Relaxed surfaces of InScMgS4 (P-4m2)

Miller indices refer to the conventional cell with roughly a = 7.5 Å, c = 10.7 Å. A slab's termination, or an adsorbate's site, needn't be the most stable one. Unless it was free, the lattice is the bulk crystal's, which may come from another functional.

A (110) slab (8 In, 8 Mg, 32 S and 8 Sc atoms), relaxed in r2SCAN+rVV10 with the first 26 atoms held:
56
Lattice="10.6879 0 0 0 10.7287 0 0 0 25.5879" pbc="T T F"
S 6.61 1.272 11.388
S 9.439 4.102 11.371
S 1.249 6.626 11.371
S 4.078 9.457 11.388
In 4.003 1.355 11.463
S 1.396 1.456 11.518
S 3.916 3.988 11.55
Sc 1.335 4.058 11.457
S 6.772 6.741 11.55
Sc 9.353 6.67 11.457
S 9.292 9.273 11.518
In 6.685 9.374 11.463
Mg 8.016 2.705 12.794
Mg 2.672 8.024 12.794
S 1.428 3.988 14.038
S 9.26 6.741 14.038
In 1.341 1.355 14.125
S 3.948 1.456 14.07
Sc 4.009 4.058 14.131
Sc 6.679 6.67 14.131
S 6.74 9.273 14.07
In 9.347 9.374 14.125
S 9.422 1.272 14.2
S 6.593 4.102 14.217
S 4.095 6.626 14.217
S 1.266 9.457 14.2
S 9.164 1.559 8.488
S 6.886 4.457 8.515
S 3.982 6.838 8.531
S 1.423 9.271 8.546
S 4.287 1.262 8.728
Mg 7.156 6.925 8.652
S 6.583 9.309 8.788
In 6.769 1.259 8.885
Sc 9.387 4.084 8.918
S 1.219 4.197 8.899
Sc 1.461 6.727 8.928
S 9.551 6.691 8.859
In 3.913 9.396 8.891
Mg 10.664 0.021 9.912
Mg 5.163 5.281 10.016
Mg 10.507 5.447 15.572
Mg 5.32 10.708 15.676
In 9.257 1.332 16.697
S 4.207 4.038 16.729
Sc 6.805 4.001 16.66
S 6.562 6.531 16.689
Sc 4.044 6.644 16.67
In 1.425 9.47 16.703
S 1.239 1.42 16.8
Mg 1.812 3.803 16.936
S 9.631 9.466 16.86
S 6.767 1.458 17.042
S 9.326 3.89 17.057
S 1.542 6.271 17.073
S 3.82 9.169 17.1

A (210) slab (16 In, 16 Mg, 64 S and 16 Sc atoms), relaxed in r2SCAN+rVV10 with the first 42 atoms held:
112
Lattice="10.7287 0 0 0 16.8991 0 0 0 27.7488" pbc="T T F"
S 6.626 6.87 11.736
S 6.741 15.326 11.733
S 1.456 6.684 11.829
Sc 4.058 6.761 11.791
S 1.272 15.121 11.835
In 9.374 15.215 11.788
S 4.102 9.239 12.526
Sc 6.67 0.845 12.637
S 9.273 0.807 12.56
Mg 8.024 5.07 12.636
Sc 6.67 9.294 12.635
Mg 5.364 13.519 12.636
S 4.102 0.9 12.747
S 9.273 9.332 12.712
S 1.456 3.456 13.443
S 1.272 11.918 13.437
S 6.626 3.269 13.536
Sc 4.058 3.379 13.481
S 6.741 11.713 13.539
In 9.374 11.823 13.484
S 3.988 5.856 14.21
S 9.457 14.32 14.238
Mg 0 1.69 14.326
In 1.355 5.912 14.32
Mg 2.705 10.139 14.326
In 1.355 14.367 14.332
S 9.457 5.959 14.414
S 3.988 14.422 14.442
S 6.626 0.111 15.116
S 6.741 8.566 15.113
Sc 4.058 0.001 15.17
S 1.272 8.361 15.215
In 9.374 8.456 15.168
S 1.456 16.823 15.209
S 4.102 2.48 15.905
S 9.273 10.947 15.94
Sc 6.67 2.534 16.015
Mg 5.364 6.76 16.016
Sc 6.67 10.985 16.017
Mg 8.024 15.209 16.016
S 9.273 2.573 16.092
S 4.102 11.04 16.126
S 3.79 3.217 7.254
S 9.658 11.696 7.259
S 9.692 2.746 7.571
S 3.713 11.079 7.606
In 1.452 2.922 7.914
In 1.255 11.304 7.939
S 6.629 5.152 8.271
S 6.676 13.564 8.3
Mg 3.644 5.375 8.474
Mg 9.901 13.85 8.468
In 9.188 5.058 8.638
S 1.197 5.309 8.626
Sc 4.183 13.441 8.621
S 1.598 13.739 8.588
S 9.191 7.56 8.926
S 4.201 15.942 9.004
Mg 5.427 3.146 9.123
Mg 7.995 11.629 9.11
S 9.23 16.055 9.207
S 4.158 7.604 9.28
Sc 6.729 7.437 9.365
Sc 6.638 15.849 9.353
S 6.83 1.451 10.043
In 9.444 1.634 10.024
S 6.581 9.923 10.044
Sc 3.997 10.034 10.001
S 1.329 1.724 10.126
S 1.38 10.154 10.171
S 9.429 4.087 10.942
S 4.01 4.298 10.911
Mg 10.568 8.305 10.864
S 4.038 12.477 10.892
S 9.463 12.745 10.861
Mg 2.85 16.774 10.871
In 1.306 4.258 11.039
In 1.428 12.694 11.034
S 1.324 5.237 16.831
S 6.595 13.44 16.825
S 1.409 13.63 16.825
S 6.769 4.97 16.86
In 9.458 5.058 16.996
Sc 3.976 13.532 16.96
S 4.016 16.021 17.622
S 9.299 7.563 17.653
S 9.389 16.151 17.747
Mg 2.582 3.29 17.775
Mg 0.063 11.743 17.789
S 4.363 7.755 17.934
In 1.348 16.038 18.045
In 1.185 7.633 18.085
Sc 3.997 10.305 18.449
S 6.863 1.74 18.524
In 9.526 1.795 18.451
S 6.595 10.264 18.5
S 1.561 10.038 18.625
S 1.236 1.556 18.781
Mg 7.021 7.876 18.76
Mg 5.947 16.472 19.016
Sc 6.731 12.735 19.219
Sc 6.713 4.249 19.275
S 4.197 12.634 19.292
S 4.243 3.874 19.424
S 9.262 4.135 19.383
S 9.162 12.285 19.493
Sc 3.987 6.225 19.872
In 9.45 14.698 19.863
S 1.7 6.719 20.298
S 1.014 15.156 20.356
S 6.434 6.376 20.54
S 7.013 14.93 20.493

A (211) slab (16 In, 16 Mg, 64 S and 16 Sc atoms), relaxed in r2SCAN+rVV10 with the first 38 atoms held:
112
Lattice="13.1233 0 0 -4.4188 14.4848 0 0 0 27.79" pbc="T T F"
S 6.577 4.063 12.138
S 5.53 7.456 12.133
S 7.731 0.232 12.151
S 0.151 3.941 12.213
S -2.097 11.254 12.17
S 4.361 11.283 12.152
S 1.178 0.343 12.344
S -1.04 7.577 12.32
Mg 10.947 3.279 12.618
Mg 8.738 10.522 12.618
Sc 2.229 2.602 13.032
In 1.108 6.231 13.019
Sc 7.629 6.258 13.009
In -0.016 9.875 13.014
Sc -1.142 13.502 13.011
In 5.46 13.481 13.031
Mg 6.56 1.973 13.417
Mg 4.387 9.193 13.431
S 3.26 4.873 13.705
S 0.986 12.179 13.72
S 2.071 8.51 13.848
S 11.001 1.187 13.897
S 4.258 1.255 13.856
S 9.757 5.024 13.864
S 8.7 8.437 13.893
S 7.613 12.251 13.927
In -2.2 7.229 14.631
Sc -4.365 14.453 14.643
S 1.178 2.185 15.357
S 0.009 6.012 15.376
S 6.674 5.983 15.394
S -1.04 9.446 15.375
S 4.503 13.155 15.437
S -2.195 13.277 15.362
S 7.731 2.306 15.543
S 5.53 9.557 15.568
Mg 4.386 5.251 15.841
Mg 2.176 12.493 15.841
S 6.745 11.019 7.304
S 7.332 9.003 7.378
Sc 8.828 10.555 8.625
S 0.219 2.088 8.709
S 6.924 2.084 8.737
S -0.81 5.629 8.731
S -3.179 12.77 8.845
S 4.419 9.123 8.922
S -2.115 9.396 8.851
In 11.387 3.453 9.015
S 3.265 12.763 8.992
S 5.515 5.586 9.109
In 5.35 11.384 9.62
Sc 6.445 7.895 9.7
In 8.565 0.466 9.803
Mg 4.901 1.414 9.833
In 1.128 4.207 9.888
Sc 7.45 4.339 9.87
Sc -1.303 11.523 9.858
Mg -2.159 7.317 10.123
Mg 2.508 8.685 10.115
Mg -4.347 14.455 10.153
S 8.625 6.501 10.447
S 6.382 13.796 10.408
S 9.638 2.906 10.505
S 3.297 3.04 10.64
S 2.22 6.378 10.629
S 7.474 10.092 10.644
S 0.904 10.334 10.591
S -0.04 13.693 10.599
Sc 4.433 5.292 11.408
In 2.184 12.451 11.379
Sc 3.249 0.964 16.277
In 9.85 0.984 16.323
In 8.769 4.553 16.315
In 1.036 8.19 16.323
Sc 7.605 8.255 16.277
Sc 6.571 11.792 16.298
Mg -2.068 11.232 16.747
Mg 0.062 3.922 16.77
S 9.757 6.903 16.913
S 7.614 14.091 16.9
S 4.384 3.151 17.025
S 2.256 10.385 16.993
S 8.701 10.493 17.041
S 1.035 14.286 16.972
S 10.86 3.235 17.09
S 3.268 7.006 17.055
In 6.607 1.954 18.043
Sc 4.403 9.201 17.975
S 2.28 0.694 18.618
S 6.57 8.054 18.585
S 5.567 11.358 18.598
S 8.799 0.733 18.677
S 7.743 4.182 18.665
S 0.085 7.921 18.734
S 1.155 4.291 18.895
Mg -2.353 7.907 18.904
S -1.056 11.531 18.944
Mg -4.141 13.823 18.904
Sc 3.311 3.043 19.264
Sc 2.31 6.499 19.296
In 1.178 10.293 19.31
In 0.123 13.748 19.296
Mg 6.18 5.843 19.383
Mg 4.005 12.969 19.416
Sc 7.988 10.29 19.529
In 10.15 3.025 19.836
S 3.111 8.777 20.104
S 5.238 1.547 20.174
S 4.13 5.15 20.352
S 1.952 12.396 20.481
S 9.454 8.73 20.577
S 8.367 12.396 20.576
